Relaxed point defects in MgHfN2 (I41/amd)

Each is one defect in a periodic cell, named by the atoms that it adds and removes. Nearby atoms may have rearranged, and its site needn't be the most stable one. Unless it was free, the lattice is the bulk crystal's, which may come from another functional.

Sn in place of one Hf atom (Hf19Mg20N40Sn), loosely relaxed in r2SCAN:
80
Lattice="-8.8368 4.4184 0 -4.4184 -8.8368 0 4.4184 0 9.1421" pbc="T T T"
N -6.63 -5.527 1.042
N -11.046 -1.113 1.045
N -6.626 -1.109 1.036
N -2.208 -1.109 1.039
N -6.624 3.311 1.04
Mg -8.835 -5.524 1.145
Mg -4.419 -5.525 1.145
Hf -11.044 -3.32 1.138
Hf -6.626 -3.318 1.146
Hf -2.206 -3.32 1.144
Mg -8.836 -1.106 1.139
Mg -4.417 -1.108 1.138
Hf -6.625 1.102 1.144
Hf -2.207 1.102 1.135
Mg -8.835 3.312 1.141
N -4.415 -7.735 1.216
N -8.841 -3.317 1.235
N -4.418 -3.313 1.23
N -8.832 1.096 1.231
N -4.415 1.099 1.231
N -11.029 -3.318 3.349
N -6.634 -3.315 3.331
N -2.209 -3.318 3.328
N -6.62 1.097 3.33
Sn -4.417 -7.739 3.425
Mg -6.627 -5.531 3.431
Mg -2.209 -5.53 3.427
Hf -8.846 -3.32 3.428
Hf -4.42 -3.329 3.421
Hf -0.003 -3.312 3.42
Mg -6.626 -1.111 3.425
Mg -2.207 -1.111 3.424
Hf -4.41 1.097 3.424
N -2.222 1.097 3.351
Mg -6.627 3.309 3.428
N -8.837 -5.531 3.524
N -4.421 -5.515 3.495
N -8.831 -1.103 3.519
N -4.42 -1.119 3.517
N 0.003 -1.127 3.498
N -8.832 -3.312 5.621
N -4.418 -3.318 5.613
N 0.002 -3.311 5.612
N -4.424 1.103 5.617
N -0.001 1.101 5.631
Mg -2.211 -7.733 5.705
Hf -4.417 -5.527 5.712
Mg -6.627 -3.316 5.71
Mg -2.208 -3.315 5.707
Hf -8.836 -1.104 5.703
Hf -4.417 -1.105 5.703
Hf 0.003 -1.106 5.712
Mg -6.627 1.104 5.71
Mg -2.208 1.103 5.705
Hf -4.416 3.313 5.708
N -6.629 -5.526 5.806
N -2.21 -5.527 5.809
N -6.629 -1.109 5.811
N -2.209 -1.11 5.802
N 2.21 -1.108 5.804
N -4.419 -5.525 7.888
N 0.001 -5.523 7.895
N -4.418 -1.108 7.895
N 0 -1.105 7.886
N -4.417 3.312 7.898
Hf -6.63 -5.531 7.995
Hf -2.205 -5.519 7.999
Mg -8.836 -3.318 7.989
Mg -4.419 -3.317 7.995
Mg -0.001 -3.317 7.998
Hf -6.627 -1.1 7.998
Hf -2.215 -1.107 7.991
Hf 2.212 -1.107 7.994
Mg -4.419 1.099 7.995
Mg -0.001 1.101 8
N -2.208 -7.734 8.1
N -6.627 -3.316 8.104
N -2.21 -3.316 8.095
N 2.209 -3.315 8.095
N -2.208 1.101 8.095
